Relaxed structures: Pnma Ni2Si(001) on Fd-3m LaPt2(111)

6 cells of Ni2Si(001) on 4 of LaPt2(111), with [100] along [1-21]; the film is strained by −0.6% and −2.8% in the plane and +1.5% along its normal. The learned potential PET-MAD placed the film on the substrate, for up to three pairs of terminations. DFT then relaxed up to 6 Å on each side of the interface, with the rest of the substrate held and the rest of the film rigid, and the same atoms of each slab alone.

The interface (24 La, 96 Ni, 48 Pt and 48 Si atoms), relaxed in r2SCAN+rVV10:
216
Lattice="0 9.554 0 -11.032 0 0 0 0 40.96" pbc="T T F"
La -5.521 3.196 6.74
La -0.005 3.196 6.74
La -8.279 7.973 6.74
La -2.763 7.973 6.74
Pt -9.654 0.788 8.245
Pt -4.138 0.788 8.245
Pt -6.896 5.565 8.245
Pt -1.38 5.565 8.245
Pt -6.874 0.794 8.253
Pt -1.358 0.794 8.253
Pt -8.269 3.201 8.25
Pt -2.753 3.201 8.25
Pt -9.632 5.571 8.253
Pt -4.116 5.571 8.253
Pt -11.027 7.978 8.25
Pt -5.511 7.978 8.25
La -5.515 3.188 10.015
La 0.001 3.188 10.015
La -8.273 7.965 10.015
La -2.757 7.965 10.015
Pt -8.274 1.591 10.51
Pt -2.758 1.591 10.51
Pt -5.516 6.368 10.51
Pt 0 6.368 10.51
La -5.519 0.003 11.071
La -0.003 0.003 11.071
La -8.277 4.78 11.071
La -2.761 4.78 11.071
Pt -8.274 0 12.757
Pt -2.758 0 12.757
Pt -9.653 2.389 12.757
Pt -6.895 2.389 12.757
Pt -4.137 2.389 12.757
Pt -1.379 2.389 12.757
Pt -5.516 4.777 12.757
Pt 0 4.777 12.757
Pt -9.653 7.165 12.757
Pt -6.895 7.165 12.757
Pt -4.137 7.165 12.757
Pt -1.379 7.165 12.757
La -11.013 0.016 14.428
La -2.776 4.792 14.428
La -8.258 4.775 14.523
La -5.531 9.552 14.522
Pt -10.985 3.215 14.953
Pt -5.581 3.181 15.012
Pt -8.207 7.958 15.012
Pt -2.804 7.992 14.953
La -2.793 1.605 15.583
La -10.997 6.383 15.581
La -8.253 1.602 15.673
La -5.535 6.38 15.673
Pt -11.027 1.614 17.128
Pt -4.163 3.987 17.147
Pt -1.399 3.972 17.099
Pt -2.76 6.391 17.129
Pt -1.357 8.749 17.099
Pt -9.625 8.763 17.146
Pt -9.7 4.008 17.235
Pt -4.088 8.786 17.236
Pt -5.494 1.602 17.295
Pt -6.921 3.974 17.31
Pt -8.294 6.379 17.295
Pt -6.867 8.751 17.311
La -2.471 1.623 19.017
La -0.28 6.398 19.014
La -8.367 1.546 19.138
La -5.423 6.323 19.139
Pt -2.772 4.755 19.287
Pt -11.016 9.531 19.286
Pt -8.481 4.709 19.573
Pt -5.307 9.487 19.574
Si -10.364 3.752 20.883
Si -3.427 8.529 20.884
Si -6.869 3.745 21.057
Si -6.921 8.523 21.057
Si -3.447 3.71 21.175
Si -10.347 8.486 21.177
Ni -10.588 1.47 21.362
Ni -3.204 6.247 21.363
Ni -3.331 1.314 21.525
Ni -6.833 1.4 21.475
Ni -10.462 6.091 21.526
Ni -6.959 6.178 21.474
Ni -1.348 4.47 21.944
Ni -1.413 9.249 21.947
Ni -8.695 4.564 22.294
Ni -5.141 4.612 22.279
Ni -5.097 9.341 22.295
Ni -8.652 9.388 22.278
Si -1.403 1.928 22.597
Si -8.744 2.083 22.583
Si -1.357 6.704 22.597
Si -5.048 6.861 22.583
Si -5.075 2.07 22.705
Si -8.717 6.847 22.704
Ni -10.623 3.221 23.235
Ni -3.168 7.997 23.235
Ni -3.177 3.2 23.328
Ni -10.615 7.977 23.329
Ni -6.912 3.196 23.356
Ni -6.88 7.974 23.356
Ni -10.574 0.811 23.842
Ni -3.219 5.588 23.843
Ni -6.888 0.812 23.952
Ni -3.231 0.803 23.955
Ni -10.561 5.58 23.956
Ni -6.904 5.589 23.952
Si -1.379 4.374 24.44
Si -1.381 9.151 24.441
Si -8.742 4.356 24.564
Si -5.049 4.393 24.584
Si -5.05 9.133 24.565
Si -8.743 9.17 24.584
Ni -1.368 2.12 24.937
Ni -1.393 6.897 24.938
Ni -8.752 2.119 24.951
Ni -5.056 2.149 24.994
Ni -8.736 6.926 24.994
Ni -5.04 6.896 24.951
Ni -10.597 3.763 25.776
Ni -6.902 3.769 25.81
Ni -3.189 3.783 25.782
Ni -6.891 8.546 25.81
Ni -3.196 8.54 25.776
Ni -10.603 8.56 25.782
Si -10.578 1.515 26.19
Si -6.905 1.529 26.211
Si -3.207 1.536 26.214
Si -10.585 6.313 26.214
Si -6.888 6.306 26.211
Si -3.214 6.292 26.19
Ni -8.735 0.323 26.86
Ni -5.057 0.323 26.86
Ni -1.38 0.323 26.86
Ni -8.735 5.1 26.86
Ni -5.057 5.1 26.86
Ni -1.38 5.1 26.86
Ni -8.735 2.711 27.452
Ni -5.057 2.711 27.452
Ni -1.38 2.711 27.452
Ni -8.735 7.488 27.452
Ni -5.057 7.488 27.452
Ni -1.38 7.488 27.452
Si -10.573 3.904 28.11
Si -6.896 3.904 28.11
Si -3.219 3.904 28.11
Si -10.573 8.681 28.11
Si -6.896 8.681 28.11
Si -3.219 8.681 28.11
Ni -10.573 1.376 28.519
Ni -6.896 1.376 28.519
Ni -3.219 1.376 28.519
Ni -10.573 6.153 28.519
Ni -6.896 6.153 28.519
Ni -3.219 6.153 28.519
Ni -8.735 4.549 29.336
Ni -5.058 4.549 29.336
Ni -1.38 4.549 29.336
Ni -8.735 9.326 29.336
Ni -5.058 9.326 29.336
Ni -1.38 9.326 29.336
Si -8.734 2.044 29.721
Si -5.057 2.044 29.721
Si -1.379 2.044 29.721
Si -8.734 6.821 29.721
Si -5.057 6.821 29.721
Si -1.379 6.821 29.721
Ni -10.574 3.236 30.418
Ni -6.897 3.236 30.418
Ni -3.22 3.236 30.418
Ni -10.574 8.013 30.418
Ni -6.897 8.013 30.418
Ni -3.22 8.013 30.418
Ni -10.572 0.844 30.976
Ni -6.895 0.844 30.976
Ni -3.218 0.844 30.976
Ni -10.572 5.621 30.976
Ni -6.895 5.621 30.976
Ni -3.218 5.621 30.976
Si -8.733 4.436 31.653
Si -5.056 4.436 31.653
Si -1.379 4.436 31.653
Si -8.733 9.213 31.653
Si -5.056 9.213 31.653
Si -1.379 9.213 31.653
Ni -8.734 2.184 31.983
Ni -5.057 2.184 31.983
Ni -1.38 2.184 31.983
Ni -8.734 6.961 31.983
Ni -5.057 6.961 31.983
Ni -1.38 6.961 31.983
Ni -10.573 3.821 32.9
Ni -6.896 3.821 32.9
Ni -3.219 3.821 32.9
Ni -10.573 8.598 32.9
Ni -6.896 8.598 32.9
Ni -3.219 8.598 32.9
Si -10.573 1.602 33.464
Si -6.896 1.602 33.464
Si -3.218 1.602 33.464
Si -10.573 6.379 33.464
Si -6.896 6.379 33.464
Si -3.218 6.379 33.464
Ni -8.735 0.368 33.822
Ni -5.058 0.368 33.822
Ni -1.38 0.368 33.822
Ni -8.735 5.145 33.822
Ni -5.058 5.145 33.822
Ni -1.38 5.145 33.822
Ni -8.734 2.799 34.262
Ni -5.056 2.799 34.262
Ni -1.379 2.799 34.262
Ni -8.734 7.576 34.262
Ni -5.056 7.576 34.262
Ni -1.379 7.576 34.262

The strained slab of Pnma Ni2Si(001) alone (96 Ni and 48 Si atoms), relaxed in r2SCAN+rVV10:
144
Lattice="0 9.554 0 -11.032 0 0 0 0 26.88" pbc="T T F"
Si -10.574 3.793 6.826
Si -6.897 3.793 6.826
Si -3.219 3.793 6.826
Si -10.574 8.57 6.826
Si -6.897 8.57 6.826
Si -3.219 8.57 6.826
Ni -10.574 1.409 7.164
Ni -6.896 1.409 7.164
Ni -3.219 1.409 7.164
Ni -10.574 6.186 7.164
Ni -6.897 6.186 7.164
Ni -3.219 6.186 7.164
Ni -8.735 4.599 7.945
Ni -5.058 4.599 7.945
Ni -1.38 4.599 7.945
Ni -8.735 9.376 7.945
Ni -5.058 9.376 7.945
Ni -1.38 9.376 7.945
Si -8.735 2.094 8.28
Si -5.058 2.093 8.281
Si -1.381 2.094 8.28
Si -8.735 6.871 8.28
Si -5.058 6.87 8.28
Si -1.38 6.871 8.28
Ni -10.574 3.218 9.065
Ni -6.896 3.218 9.065
Ni -3.219 3.218 9.065
Ni -10.574 7.995 9.065
Ni -6.896 7.995 9.065
Ni -3.219 7.995 9.065
Ni -10.574 0.817 9.611
Ni -6.896 0.817 9.611
Ni -3.219 0.817 9.612
Ni -10.574 5.594 9.611
Ni -6.896 5.594 9.611
Ni -3.219 5.594 9.611
Si -8.735 4.394 10.271
Si -5.058 4.394 10.271
Si -1.38 4.394 10.272
Si -8.735 9.171 10.271
Si -5.058 9.171 10.271
Si -1.38 9.171 10.272
Ni -8.735 2.133 10.655
Ni -5.058 2.133 10.656
Ni -1.38 2.133 10.655
Ni -8.735 6.91 10.655
Ni -5.058 6.91 10.655
Ni -1.38 6.91 10.655
Ni -10.574 3.776 11.514
Ni -6.896 3.777 11.514
Ni -3.219 3.777 11.514
Ni -10.574 8.553 11.514
Ni -6.896 8.553 11.514
Ni -3.219 8.553 11.514
Si -10.574 1.53 11.909
Si -6.896 1.53 11.91
Si -3.219 1.53 11.91
Si -10.574 6.307 11.909
Si -6.896 6.307 11.91
Si -3.219 6.307 11.909
Ni -8.735 0.331 12.576
Ni -5.058 0.331 12.576
Ni -1.38 0.331 12.576
Ni -8.735 5.108 12.576
Ni -5.058 5.108 12.576
Ni -1.38 5.108 12.576
Ni -8.735 2.72 13.168
Ni -5.058 2.72 13.168
Ni -1.38 2.72 13.168
Ni -8.735 7.496 13.168
Ni -5.058 7.496 13.168
Ni -1.38 7.496 13.168
Si -10.573 3.912 13.826
Si -6.896 3.912 13.826
Si -3.219 3.912 13.826
Si -10.573 8.689 13.826
Si -6.896 8.689 13.826
Si -3.219 8.689 13.826
Ni -10.573 1.384 14.234
Ni -6.896 1.384 14.234
Ni -3.219 1.384 14.234
Ni -10.573 6.161 14.234
Ni -6.896 6.161 14.234
Ni -3.219 6.161 14.234
Ni -8.735 4.557 15.052
Ni -5.058 4.557 15.052
Ni -1.38 4.557 15.052
Ni -8.735 9.334 15.052
Ni -5.058 9.334 15.052
Ni -1.38 9.334 15.052
Si -8.734 2.052 15.437
Si -5.057 2.052 15.437
Si -1.379 2.052 15.437
Si -8.734 6.829 15.437
Si -5.057 6.829 15.437
Si -1.379 6.829 15.437
Ni -10.575 3.244 16.134
Ni -6.897 3.244 16.134
Ni -3.22 3.244 16.134
Ni -10.575 8.021 16.134
Ni -6.897 8.021 16.134
Ni -3.22 8.021 16.134
Ni -10.572 0.852 16.691
Ni -6.895 0.852 16.691
Ni -3.218 0.852 16.691
Ni -10.572 5.629 16.691
Ni -6.895 5.629 16.691
Ni -3.218 5.629 16.691
Si -8.734 4.444 17.368
Si -5.056 4.444 17.368
Si -1.379 4.444 17.368
Si -8.734 9.221 17.368
Si -5.056 9.221 17.368
Si -1.379 9.221 17.368
Ni -8.735 2.192 17.699
Ni -5.057 2.192 17.699
Ni -1.38 2.192 17.699
Ni -8.735 6.969 17.699
Ni -5.057 6.969 17.699
Ni -1.38 6.969 17.699
Ni -10.573 3.829 18.616
Ni -6.896 3.829 18.616
Ni -3.219 3.829 18.616
Ni -10.573 8.606 18.616
Ni -6.896 8.606 18.616
Ni -3.219 8.606 18.616
Si -10.573 1.61 19.18
Si -6.896 1.61 19.18
Si -3.219 1.61 19.18
Si -10.573 6.387 19.18
Si -6.896 6.387 19.18
Si -3.219 6.387 19.18
Ni -8.735 0.376 19.538
Ni -5.058 0.376 19.538
Ni -1.381 0.376 19.538
Ni -8.735 5.153 19.538
Ni -5.058 5.153 19.538
Ni -1.381 5.153 19.538
Ni -8.734 2.807 19.978
Ni -5.056 2.807 19.978
Ni -1.379 2.807 19.978
Ni -8.734 7.584 19.978
Ni -5.056 7.584 19.978
Ni -1.379 7.584 19.978
